Relaxed point defects in CaTa2O4 (Pbcm)

Each is one defect in a periodic cell, named by the atoms that it adds and removes. Nearby atoms may have rearranged, and its site needn't be the most stable one. Unless it was free, the lattice is the bulk crystal's, which may come from another functional.

Ta in place of one Ca atom (Ca15O64Ta33, charge -1, atomic moments summing to 1.5 μB), loosely relaxed in r2SCAN:
112
Lattice="-11.6335 0 0 -5.8168 10.126 0 0 0 -11.8987" pbc="T T T"
Ca -6.915 3.784 -11.879
Ca -4.762 6.348 -11.891
Ca -6.783 8.996 -11.896
O -6.506 0.359 -10.287
O -5.126 2.885 -10.274
O -12.309 5.4 -10.282
O -6.503 5.417 -10.267
O -10.942 7.951 -10.295
O -9.514 0.411 -10.224
O -3.603 0.355 -10.2
O -0.676 0.373 -10.185
O -10.926 2.83 -10.228
O -8.01 2.89 -10.18
O -2.188 2.871 -10.189
O -9.425 5.409 -10.215
O -3.624 5.418 -10.209
O -13.839 7.949 -10.224
O -7.99 7.969 -10.204
O -5.124 7.957 -10.247
Ta -12.369 2.032 -8.874
Ta -6.55 2.032 -8.917
Ta -9.45 2.053 -8.898
Ta -3.632 2.051 -8.911
Ta -13.811 4.581 -8.933
Ta -10.883 4.56 -8.92
Ta -7.996 4.586 -8.911
Ta -5.074 4.564 -8.917
Ta -15.265 7.114 -8.924
Ta -12.365 7.095 -8.944
Ta -9.444 7.118 -8.936
Ta -6.55 7.101 -8.913
Ta -16.711 9.629 -8.885
Ta -10.893 9.625 -8.933
Ta -7.998 9.646 -8.897
Ta -13.823 9.653 -8.948
O -13.824 7.953 -7.659
O -9.412 0.347 -7.622
O -6.509 0.346 -7.582
O -3.628 0.345 -7.627
O -8.012 2.881 -7.622
O -5.128 2.888 -7.559
O -2.205 2.897 -7.621
O -12.317 5.43 -7.585
O -9.434 5.426 -7.635
O -6.501 5.419 -7.557
O -3.602 5.417 -7.638
O -8.026 7.941 -7.626
O -10.951 7.951 -7.583
O -0.689 0.353 -7.519
O -10.937 2.904 -7.533
O -5.116 7.942 -7.55
Ca -10.568 1.264 -5.951
Ca -12.693 3.822 -5.958
Ca -10.551 6.348 -5.954
Ca -12.714 8.86 -5.963
Ca -4.753 1.264 -5.949
Ca -6.898 3.798 -5.935
Ca -4.736 6.307 -5.945
Ca -6.876 8.835 -5.94
O -12.326 2.177 -4.379
O -16.755 9.753 -4.363
O -9.418 2.182 -4.276
O -6.512 2.182 -4.319
O -3.634 2.187 -4.269
O -13.847 4.715 -4.272
O -10.938 4.715 -4.348
O -5.136 4.706 -4.313
O -15.254 7.23 -4.261
O -12.32 7.237 -4.341
O -9.422 7.24 -4.259
O -6.502 7.224 -4.317
O -13.832 9.774 -4.278
O -10.947 9.77 -4.337
O -8.025 9.759 -4.279
O -8.014 4.702 -4.243
Ta -9.451 0.476 -3
Ta -6.556 0.498 -2.98
Ta -3.632 0.479 -2.987
Ta -0.741 0.498 -3.024
Ta -10.9 3.026 -3.014
Ta -8.01 3.002 -2.952
Ta -5.088 3.032 -2.966
Ta -2.184 3.011 -3.001
Ta -9.45 5.541 -2.975
Ta -3.632 5.539 -2.962
Ta -12.372 5.556 -2.986
Ta -6.558 5.561 -2.954
Ta -13.815 8.071 -2.986
Ta -10.895 8.092 -2.981
Ta -7.995 8.074 -2.965
Ta -5.073 8.095 -2.978
O -9.514 2.124 -1.676
O -12.313 2.155 -1.712
O -3.61 2.176 -1.702
O -13.81 4.685 -1.695
O -10.944 4.701 -1.652
O -8.03 4.705 -1.67
O -15.246 7.247 -1.685
O -9.443 7.239 -1.691
O -16.745 9.827 -1.672
O -13.831 9.765 -1.715
O -8.008 9.784 -1.709
O -6.51 2.168 -1.608
O -5.127 4.706 -1.604
O -12.322 7.238 -1.631
O -6.493 7.254 -1.612
O -10.944 9.772 -1.625
Ta -10.659 1.261 -0.001
Ca -4.715 1.266 0.001
Ca -12.595 3.663 0
Ca -10.573 6.306 -0.007
Ca -12.727 8.873 -0.02

Ta in place of one Ca atom (Ca15O64Ta33, charge -3), loosely relaxed in r2SCAN:
112
Lattice="-11.6335 0 0 -5.8168 10.126 0 0 0 -11.8987" pbc="T T T"
Ca -4.78 1.228 -11.897
Ca -12.446 3.533 -11.89
Ca -6.888 3.781 -11.887
Ca -10.659 6.391 -11.892
O -5.154 2.887 -10.272
O -12.338 5.415 -10.267
O -6.528 5.43 -10.255
O -6.513 0.345 -10.215
O -3.644 0.37 -10.173
O -10.977 2.911 -10.171
O -8.029 2.901 -10.184
O -2.203 2.894 -10.193
O -9.463 5.438 -10.216
O -3.657 5.457 -10.185
O -10.964 7.972 -10.237
O -7.992 8 -10.187
O -5.161 7.956 -10.174
O -9.472 0.366 -10.116
O -0.777 0.381 -10.109
O -13.843 7.944 -10.128
Ta -6.573 2.042 -8.901
Ta -12.399 2.056 -8.865
Ta -9.482 2.089 -8.902
Ta -3.658 2.072 -8.904
Ta -13.838 4.603 -8.922
Ta -10.915 4.587 -8.9
Ta -8.023 4.6 -8.919
Ta -5.102 4.578 -8.913
Ta -15.295 7.129 -8.865
Ta -12.381 7.101 -8.891
Ta -9.462 7.132 -8.924
Ta -6.583 7.11 -8.891
Ta -10.913 9.638 -8.887
Ta -13.823 9.651 -8.857
Ta -8.036 9.656 -8.869
Ta -16.759 9.644 -8.848
O -9.453 0.386 -7.601
O -3.651 0.376 -7.597
O -8.041 2.905 -7.625
O -5.156 2.912 -7.551
O -2.24 2.921 -7.608
O -9.441 5.434 -7.627
O -6.536 5.422 -7.551
O -3.635 5.411 -7.613
O -13.848 7.942 -7.58
O -8.057 7.942 -7.602
O -6.518 0.375 -7.525
O -0.734 0.377 -7.492
O -10.964 2.936 -7.53
O -12.341 5.441 -7.545
O -10.944 7.952 -7.535
O -5.162 7.956 -7.505
Ca -10.649 1.297 -5.98
Ca -12.714 3.838 -5.954
Ca -12.618 8.827 -5.966
Ca -4.788 1.301 -5.932
Ca -6.926 3.809 -5.944
Ca -10.53 6.332 -5.924
Ca -4.792 6.293 -5.942
Ca -6.883 8.828 -5.936
O -16.782 9.736 -4.463
O -12.347 2.179 -4.402
O -9.417 2.225 -4.365
O -6.488 2.191 -4.371
O -12.287 7.215 -4.355
O -13.799 9.769 -4.371
O -10.923 9.762 -4.356
O -3.624 2.187 -4.274
O -13.834 4.707 -4.27
O -10.939 4.716 -4.331
O -8.018 4.727 -4.252
O -5.131 4.691 -4.331
O -15.226 7.19 -4.333
O -6.527 7.198 -4.345
O -8.042 9.741 -4.286
O -9.423 7.236 -4.236
Ta -9.459 0.48 -3.164
Ta -0.737 0.495 -3.058
Ta -13.819 8.066 -3.054
Ta -5.066 8.072 -3.058
Ta -6.555 0.513 -3.031
Ta -3.628 0.479 -2.987
Ta -10.897 3.015 -3.023
Ta -7.999 2.995 -2.999
Ta -5.081 3.034 -2.975
Ta -2.185 3.011 -2.997
Ta -9.449 5.539 -2.951
Ta -3.621 5.522 -2.976
Ta -12.374 5.558 -2.966
Ta -6.548 5.56 -2.956
Ta -10.899 8.104 -2.973
Ta -7.984 8.071 -2.953
O -12.344 2.145 -1.761
O -9.446 2.064 -1.764
O -15.229 7.249 -1.76
O -16.67 9.792 -1.803
O -13.913 9.805 -1.809
O -3.622 2.16 -1.692
O -13.789 4.67 -1.668
O -8.015 4.684 -1.677
O -9.447 7.243 -1.672
O -7.975 9.787 -1.71
O -6.512 2.164 -1.645
O -10.937 4.687 -1.614
O -5.119 4.72 -1.603
O -12.342 7.259 -1.635
O -6.46 7.274 -1.624
O -10.963 9.786 -1.643
Ta -9.583 0.463 -0.162
Ca -4.71 6.461 -0.005
Ca -12.94 8.913 -0.012
Ca -6.574 9.156 -0.003

Ta in place of one Ca atom (Ca15O64Ta33, charge +2, atomic moments summing to 0.8 μB), loosely relaxed in r2SCAN:
112
Lattice="-11.6335 0 0 -5.8168 10.126 0 0 0 -11.8987" pbc="T T T"
Ta -10.374 1.262 -11.897
Ca -4.686 1.263 -11.897
Ca -6.846 3.815 -11.895
Ca -4.731 6.334 -11.889
Ca -6.955 8.875 -11.877
O -10.901 2.704 -10.517
O -9.498 0.31 -10.379
O -6.496 0.324 -10.286
O -0.691 0.302 -10.264
O -5.115 2.853 -10.265
O -12.306 5.379 -10.293
O -6.497 5.393 -10.257
O -10.934 7.918 -10.273
O -5.136 7.916 -10.264
O -3.607 0.308 -10.197
O -2.205 2.828 -10.223
O -7.99 2.854 -10.236
O -9.422 5.38 -10.224
O -3.614 5.377 -10.216
O -13.823 7.909 -10.229
O -8.014 7.91 -10.184
Ta -12.369 1.981 -8.963
Ta -9.44 2.017 -8.981
Ta -10.885 4.53 -8.968
Ta -13.813 9.6 -8.972
Ta -6.543 2 -8.94
Ta -3.628 2.012 -8.922
Ta -13.811 4.54 -8.947
Ta -7.991 4.546 -8.938
Ta -5.066 4.529 -8.921
Ta -15.26 7.072 -8.936
Ta -12.367 7.058 -8.942
Ta -9.447 7.071 -8.922
Ta -6.548 7.057 -8.91
Ta -16.721 9.575 -8.934
Ta -10.893 9.594 -8.926
Ta -8.002 9.602 -8.905
O -9.429 0.323 -7.695
O -8.026 2.837 -7.673
O -2.168 2.847 -7.666
O -9.44 5.354 -7.655
O -13.827 7.924 -7.67
O -6.528 0.321 -7.603
O -3.617 0.318 -7.633
O -0.664 0.33 -7.582
O -10.927 2.84 -7.635
O -5.128 2.852 -7.586
O -12.306 5.366 -7.619
O -6.504 5.377 -7.579
O -3.596 5.379 -7.647
O -10.955 7.91 -7.588
O -8.016 7.904 -7.624
O -5.111 7.92 -7.577
Ca -10.496 1.264 -5.95
Ca -4.737 1.263 -5.951
Ca -12.723 3.797 -5.961
Ca -10.514 6.335 -5.951
Ca -4.701 6.316 -5.951
Ca -6.945 3.792 -5.947
Ca -12.76 8.868 -5.947
Ca -6.905 8.864 -5.934
O -12.309 2.198 -4.319
O -6.54 2.207 -4.295
O -3.631 2.212 -4.264
O -10.939 4.737 -4.32
O -5.15 4.747 -4.308
O -13.846 4.751 -4.274
O -12.334 7.277 -4.319
O -6.503 7.288 -4.283
O -16.757 9.818 -4.263
O -10.957 9.805 -4.312
O -9.442 2.209 -4.2
O -8.026 4.733 -4.232
O -15.272 7.302 -4.24
O -9.426 7.278 -4.247
O -13.857 9.818 -4.228
O -7.999 9.807 -4.234
Ta -6.559 0.531 -2.958
Ta -3.638 0.517 -2.977
Ta -10.92 3.081 -2.964
Ta -5.089 3.061 -2.972
Ta -2.193 3.053 -2.994
Ta -12.38 5.598 -2.988
Ta -9.453 5.583 -2.961
Ta -6.566 5.599 -2.956
Ta -3.639 5.584 -2.975
Ta -13.818 8.111 -2.959
Ta -10.9 8.126 -2.977
Ta -8.003 8.116 -2.951
Ta -9.449 0.513 -2.918
Ta -0.751 0.549 -2.936
Ta -8.005 3.057 -2.925
Ta -5.087 8.126 -2.93
O -3.62 2.222 -1.703
O -13.844 4.743 -1.714
O -8.021 4.748 -1.664
O -15.253 7.277 -1.676
O -9.444 7.281 -1.685
O -13.82 9.801 -1.66
O -8.035 9.827 -1.674
O -12.337 2.225 -1.635
O -6.507 2.204 -1.612
O -10.966 4.741 -1.634
O -5.13 4.74 -1.626
O -12.328 7.26 -1.641
O -6.502 7.275 -1.602
O -10.943 9.805 -1.634
O -9.51 2.22 -1.52
O -16.729 9.954 -1.384
Ca -12.768 3.785 -0.024
Ca -10.545 6.318 -0.005
Ca -12.662 8.844 -0.008

Ta in place of one Ca atom (Ca15O64Ta33, charge -2, atomic moments summing to 2 μB), loosely relaxed in r2SCAN:
112
Lattice="-11.6335 0 0 -5.8168 10.126 0 0 0 -11.8987" pbc="T T T"
Ca -4.755 1.26 -11.892
Ca -12.459 3.528 -11.882
Ca -6.934 3.752 -11.884
Ca -10.631 6.349 -11.887
Ca -6.657 9.118 -11.884
O -5.154 2.891 -10.267
O -12.334 5.412 -10.277
O -6.527 5.424 -10.266
O -10.966 7.975 -10.262
O -6.506 0.362 -10.219
O -3.637 0.373 -10.177
O -10.961 2.911 -10.17
O -8.033 2.906 -10.155
O -2.2 2.89 -10.194
O -9.455 5.434 -10.211
O -3.652 5.447 -10.2
O -13.845 7.961 -10.17
O -7.993 8.002 -10.205
O -5.151 7.973 -10.221
O -9.497 0.391 -10.121
O -0.759 0.375 -10.119
Ta -6.571 2.049 -8.891
Ta -12.391 2.054 -8.867
Ta -9.482 2.094 -8.879
Ta -3.652 2.07 -8.903
Ta -13.836 4.602 -8.932
Ta -10.915 4.591 -8.901
Ta -8.019 4.605 -8.909
Ta -5.099 4.58 -8.917
Ta -15.292 7.13 -8.895
Ta -12.387 7.105 -8.913
Ta -9.461 7.136 -8.933
Ta -6.577 7.11 -8.908
Ta -10.91 9.644 -8.893
Ta -13.827 9.659 -8.879
Ta -8.031 9.656 -8.874
Ta -16.753 9.638 -8.846
O -9.447 0.376 -7.599
O -3.646 0.373 -7.602
O -8.039 2.912 -7.606
O -2.235 2.922 -7.614
O -12.347 5.449 -7.558
O -9.442 5.447 -7.628
O -6.524 5.433 -7.553
O -3.63 5.421 -7.629
O -13.852 7.948 -7.608
O -8.049 7.943 -7.615
O -10.953 7.955 -7.553
O -6.518 0.372 -7.529
O -0.732 0.377 -7.494
O -10.97 2.941 -7.521
O -5.145 2.915 -7.547
O -5.157 7.949 -7.521
Ca -10.643 1.292 -5.978
Ca -12.719 3.839 -5.96
Ca -12.647 8.825 -5.974
Ca -4.784 1.291 -5.939
Ca -6.902 3.816 -5.947
Ca -10.538 6.336 -5.934
Ca -4.77 6.305 -5.947
Ca -6.888 8.827 -5.94
O -12.343 2.184 -4.393
O -9.422 2.214 -4.353
O -6.494 2.184 -4.369
O -16.783 9.734 -4.436
O -13.805 9.754 -4.353
O -3.626 2.183 -4.274
O -13.838 4.712 -4.263
O -10.939 4.716 -4.33
O -8.015 4.727 -4.258
O -5.128 4.703 -4.322
O -15.239 7.2 -4.297
O -12.306 7.218 -4.335
O -6.522 7.206 -4.332
O -8.04 9.745 -4.277
O -10.932 9.758 -4.343
O -9.43 7.235 -4.237
Ta -9.461 0.475 -3.148
Ta -6.559 0.507 -3.027
Ta -3.633 0.476 -2.986
Ta -0.744 0.493 -3.046
Ta -10.903 3.01 -3.019
Ta -8 3.004 -3.009
Ta -5.083 3.033 -2.982
Ta -2.186 3.009 -2.999
Ta -12.374 5.547 -2.964
Ta -9.448 5.534 -2.959
Ta -3.624 5.527 -2.962
Ta -6.555 5.56 -2.957
Ta -13.825 8.063 -3.027
Ta -10.903 8.092 -2.969
Ta -7.995 8.068 -2.952
Ta -5.075 8.075 -3.029
O -12.349 2.146 -1.757
O -9.45 2.073 -1.764
O -16.699 9.799 -1.77
O -13.891 9.801 -1.782
O -6.514 2.166 -1.66
O -3.622 2.165 -1.702
O -13.792 4.667 -1.669
O -8.02 4.685 -1.684
O -9.45 7.235 -1.674
O -15.246 7.253 -1.719
O -7.989 9.781 -1.703
O -10.935 4.68 -1.624
O -5.128 4.706 -1.611
O -12.34 7.25 -1.631
O -6.479 7.273 -1.614
O -10.963 9.785 -1.638
Ta -9.495 0.536 -0.189
Ca -4.762 6.381 -0.002
Ca -12.804 8.916 -0.002

Ta in place of one O atom (Ca16O63Ta33, charge +1), loosely relaxed in r2SCAN:
112
Lattice="-11.6335 0 0 -5.8168 10.126 0 0 0 -11.8987" pbc="T T T"
Ca -4.665 1.197 -11.879
Ca -4.663 6.397 -11.88
Ca -10.766 6.522 -11.887
Ca -12.826 8.962 -11.877
Ca -10.749 0.93 -11.847
Ta -9.688 3.579 -11.441
O -7.918 2.922 -10.367
O -9.35 5.449 -10.369
O -0.704 0.269 -10.293
O -5.056 2.865 -10.275
O -6.432 5.442 -10.284
O -12.348 5.506 -10.277
O -5.088 7.942 -10.258
O -9.337 0.251 -10.238
O -6.445 0.34 -10.244
O -3.573 0.322 -10.176
O -2.205 2.851 -10.224
O -3.58 5.416 -10.205
O -13.792 7.937 -10.171
O -7.991 7.935 -10.165
O -10.912 8 -10.219
Ta -9.379 2.023 -9.059
Ta -12.295 2.031 -9.032
Ta -10.848 4.58 -9.043
Ta -7.933 4.597 -8.971
Ta -6.492 2.025 -8.939
Ta -3.582 2.038 -8.908
Ta -13.773 4.574 -8.944
Ta -5.025 4.561 -8.918
Ta -15.229 7.1 -8.897
Ta -12.34 7.098 -8.888
Ta -9.417 7.117 -8.919
Ta -6.504 7.088 -8.907
Ta -16.665 9.612 -8.934
Ta -13.773 9.627 -8.893
Ta -10.85 9.626 -8.875
Ta -7.957 9.634 -8.893
O -9.416 0.349 -7.67
O -10.846 2.891 -7.715
O -7.977 2.91 -7.712
O -2.11 2.881 -7.686
O -9.364 5.384 -7.686
O -3.56 0.358 -7.603
O -0.616 0.375 -7.603
O -5.094 2.891 -7.576
O -12.303 5.388 -7.596
O -6.468 5.398 -7.571
O -3.568 5.391 -7.628
O -13.805 7.934 -7.604
O -7.974 7.922 -7.617
O -5.091 7.944 -7.556
O -6.477 0.371 -7.548
O -10.894 7.925 -7.54
Ca -10.496 1.323 -5.991
Ca -4.763 1.267 -5.963
Ca -12.744 3.817 -5.956
Ca -10.502 6.257 -5.961
Ca -4.751 6.294 -5.969
Ca -6.855 8.899 -5.951
Ca -6.984 3.814 -5.93
Ca -12.698 8.856 -5.913
O -12.344 2.209 -4.311
O -6.576 2.199 -4.289
O -3.663 2.198 -4.27
O -13.843 4.726 -4.251
O -5.188 4.71 -4.315
O -12.346 7.229 -4.29
O -6.566 7.22 -4.339
O -15.279 7.251 -4.284
O -16.792 9.812 -4.348
O -13.879 9.808 -4.253
O -10.994 9.78 -4.322
O -8.071 9.775 -4.289
O -9.482 2.213 -4.174
O -10.957 4.716 -4.237
O -8.081 4.696 -4.182
O -9.492 7.211 -4.215
Ta -6.6 0.513 -2.964
Ta -3.677 0.492 -2.996
Ta -0.794 0.505 -3.006
Ta -5.118 3.036 -2.976
Ta -2.228 3.024 -2.982
Ta -3.665 5.558 -2.996
Ta -13.856 8.094 -2.988
Ta -10.939 8.103 -2.954
Ta -8.045 8.082 -2.991
Ta -5.128 8.095 -3.022
Ta -9.503 0.49 -2.947
Ta -10.952 3.033 -2.896
Ta -8.04 3.019 -2.882
Ta -9.479 5.549 -2.879
Ta -12.409 5.573 -2.922
Ta -6.599 5.566 -2.947
O -12.421 2.152 -1.653
O -3.657 2.188 -1.705
O -13.896 4.738 -1.697
O -15.292 7.27 -1.727
O -16.826 9.717 -1.693
O -13.899 9.779 -1.694
O -8.063 9.785 -1.717
O -6.513 2.164 -1.597
O -5.119 4.748 -1.632
O -12.391 7.279 -1.596
O -9.461 7.284 -1.647
O -6.535 7.251 -1.65
O -10.983 9.782 -1.625
O -9.511 2.227 -1.471
O -8.052 4.688 -1.546
O -10.926 4.667 -1.412
Ca -12.806 3.793 -0.006
Ca -6.546 3.838 -0.025
Ca -7.059 8.773 -0.028

Ta in place of one O atom (Ca16O63Ta33, charge +3, atomic moments summing to 1.5 μB), loosely relaxed in r2SCAN:
112
Lattice="-11.6335 0 0 -5.8168 10.126 0 0 0 -11.8987" pbc="T T T"
Ca -10.825 1.012 -11.865
Ca -4.654 1.163 -11.893
Ca -12.859 3.804 -11.878
Ca -4.655 6.432 -11.897
Ca -7.04 8.75 -11.883
Ca -12.863 8.94 -11.87
Ta -9.5 3.7 -11.739
O -8.033 2.885 -10.417
O -9.493 5.386 -10.397
O -5.101 2.832 -10.263
O -12.38 5.422 -10.27
O -6.504 5.423 -10.283
O -9.453 0.296 -10.233
O -6.52 0.326 -10.243
O -0.77 0.308 -10.248
O -2.227 2.815 -10.175
O -3.642 5.385 -10.2
O -13.867 7.917 -10.179
O -8.069 7.918 -10.166
O -5.166 7.936 -10.249
O -10.985 7.977 -10.209
O -3.64 0.303 -10.146
Ta -9.482 2.025 -9.004
Ta -6.572 2.005 -8.956
Ta -10.929 4.525 -8.984
Ta -8.02 4.568 -8.998
Ta -12.41 1.989 -8.907
Ta -3.662 2.017 -8.884
Ta -5.095 4.544 -8.921
Ta -13.845 4.554 -8.918
Ta -15.3 7.083 -8.901
Ta -12.414 7.068 -8.896
Ta -9.493 7.089 -8.928
Ta -6.581 7.068 -8.911
Ta -16.739 9.601 -8.919
Ta -13.855 9.616 -8.908
Ta -10.934 9.606 -8.869
Ta -8.038 9.604 -8.872
O -9.473 0.356 -7.67
O -8.056 2.885 -7.726
O -9.454 5.356 -7.701
O -3.652 0.328 -7.593
O -0.696 0.339 -7.56
O -6.562 0.36 -7.57
O -10.937 2.868 -7.606
O -5.188 2.874 -7.587
O -2.209 2.862 -7.625
O -12.34 5.367 -7.593
O -6.554 5.372 -7.61
O -3.647 5.38 -7.634
O -13.871 7.922 -7.62
O -10.971 7.894 -7.555
O -8.054 7.881 -7.618
O -5.16 7.92 -7.569
Ca -10.5 1.293 -5.926
Ca -4.769 1.295 -5.919
Ca -12.718 3.778 -5.937
Ca -7.013 3.787 -5.948
Ca -10.502 6.279 -5.925
Ca -4.752 6.306 -5.933
Ca -12.713 8.836 -5.937
Ca -6.903 8.845 -5.94
O -12.291 2.201 -4.273
O -6.519 2.203 -4.29
O -5.139 4.711 -4.294
O -15.239 7.25 -4.274
O -12.295 7.223 -4.298
O -6.518 7.22 -4.306
O -16.754 9.803 -4.306
O -13.837 9.809 -4.253
O -10.94 9.776 -4.314
O -9.431 2.21 -4.163
O -3.601 2.195 -4.248
O -13.788 4.718 -4.23
O -10.905 4.71 -4.227
O -8.023 4.699 -4.163
O -9.428 7.213 -4.206
O -8.012 9.776 -4.248
Ta -6.547 0.508 -2.968
Ta -3.625 0.49 -2.977
Ta -0.743 0.502 -2.965
Ta -5.062 3.035 -2.966
Ta -2.173 3.021 -2.955
Ta -3.615 5.559 -2.987
Ta -13.807 8.094 -2.995
Ta -10.887 8.104 -2.959
Ta -7.994 8.082 -2.96
Ta -5.076 8.095 -2.994
Ta -9.447 0.482 -2.937
Ta -10.898 3.035 -2.887
Ta -7.974 3.012 -2.888
Ta -12.359 5.576 -2.925
Ta -9.425 5.556 -2.877
Ta -6.541 5.565 -2.924
O -3.61 2.189 -1.683
O -13.842 4.747 -1.687
O -15.229 7.271 -1.719
O -16.764 9.721 -1.651
O -13.842 9.78 -1.707
O -8.016 9.783 -1.685
O -12.35 2.165 -1.59
O -6.465 2.157 -1.597
O -5.063 4.746 -1.617
O -6.483 7.245 -1.619
O -12.353 7.283 -1.609
O -9.418 7.278 -1.637
O -10.941 9.769 -1.632
O -9.431 2.234 -1.455
O -8.031 4.655 -1.494
O -10.834 4.669 -1.371
Ca -6.43 3.805 -0.011
Ca -10.789 6.591 -0.019

Ta in place of one O atom (Ca16O63Ta33, charge +5), loosely relaxed in r2SCAN:
112
Lattice="-11.6335 0 0 -5.8168 10.126 0 0 0 -11.8987" pbc="T T T"
Ca -11.158 1.258 -11.897
Ca -12.818 3.916 -11.88
Ca -6.634 4.008 -11.872
Ca -12.491 8.538 -11.887
Ca -7.037 8.707 -11.874
Ta -8.044 1.237 -11.772
O -6.571 0.364 -10.555
O -9.496 0.434 -10.491
O -0.81 0.299 -10.252
O -11.027 2.914 -10.286
O -5.118 2.899 -10.289
O -13.891 7.9 -10.265
O -10.938 7.891 -10.254
O -5.203 7.937 -10.253
O -3.648 0.313 -10.184
O -2.245 2.873 -10.197
O -12.357 5.425 -10.24
O -3.671 5.409 -10.188
O -6.583 5.469 -10.184
O -9.44 5.411 -10.131
O -8.083 7.918 -10.128
Ta -6.639 2.055 -9.05
Ta -13.874 9.635 -9.063
Ta -9.498 2.079 -9.033
Ta -16.776 9.624 -8.974
Ta -10.952 9.613 -8.977
Ta -12.428 2.023 -8.92
Ta -3.684 2.054 -8.926
Ta -13.869 4.575 -8.908
Ta -10.938 4.555 -8.91
Ta -8.047 4.616 -8.883
Ta -5.121 4.558 -8.912
Ta -15.316 7.108 -8.932
Ta -12.425 7.078 -8.93
Ta -9.498 7.11 -8.856
Ta -6.603 7.099 -8.86
Ta -8.066 9.634 -8.879
O -9.453 0.37 -7.781
O -6.611 0.358 -7.726
O -3.726 0.354 -7.663
O -8.065 2.825 -7.689
O -13.88 7.999 -7.718
O -0.701 0.356 -7.602
O -10.971 2.856 -7.612
O -5.204 2.858 -7.629
O -2.256 2.867 -7.642
O -12.375 5.413 -7.582
O -9.489 5.383 -7.598
O -3.662 5.42 -7.649
O -11.034 7.979 -7.593
O -8.064 7.96 -7.581
O -5.134 7.977 -7.584
O -6.545 5.384 -7.542
Ca -12.69 3.747 -5.975
Ca -12.794 8.904 -5.981
Ca -10.378 1.298 -5.931
Ca -4.728 1.302 -5.927
Ca -6.965 3.73 -5.938
Ca -4.757 6.325 -5.926
Ca -10.589 6.368 -5.913
Ca -6.854 8.888 -5.944
O -12.237 2.189 -4.289
O -13.786 4.719 -4.288
O -10.864 4.684 -4.289
O -5.109 4.697 -4.284
O -9.38 7.243 -4.251
O -15.201 7.286 -4.266
O -12.282 7.286 -4.329
O -6.458 7.254 -4.307
O -16.681 9.819 -4.268
O -10.921 9.814 -4.28
O -6.498 2.186 -4.21
O -3.612 2.197 -4.236
O -7.964 4.664 -4.176
O -13.786 9.82 -4.165
O -7.969 9.798 -4.245
O -9.37 2.165 -4.11
Ta -3.58 0.497 -2.972
Ta -0.699 0.515 -2.971
Ta -2.146 3.036 -3.005
Ta -9.394 5.548 -2.958
Ta -12.32 5.567 -3.018
Ta -6.51 5.571 -2.951
Ta -3.582 5.563 -3.009
Ta -13.762 8.079 -2.962
Ta -10.831 8.104 -2.989
Ta -7.948 8.085 -2.988
Ta -5.026 8.111 -2.975
Ta -9.407 0.473 -2.851
Ta -6.499 0.503 -2.896
Ta -10.849 3.044 -2.904
Ta -5.034 3.056 -2.922
Ta -7.954 3.023 -2.837
O -13.796 4.747 -1.751
O -3.551 2.222 -1.706
O -12.263 7.19 -1.696
O -15.178 7.251 -1.727
O -9.38 7.264 -1.704
O -7.966 9.792 -1.701
O -12.358 2.243 -1.64
O -10.919 4.726 -1.638
O -7.973 4.751 -1.624
O -5.045 4.754 -1.618
O -6.452 7.249 -1.647
O -16.75 9.752 -1.608
O -10.869 9.762 -1.617
O -13.747 9.785 -1.485
O -6.542 2.106 -1.37
O -9.346 2.088 -1.335
Ca -4.558 1.28 -0.018
Ca -10.369 6.241 -0.007
Ca -4.607 6.452 -0.015
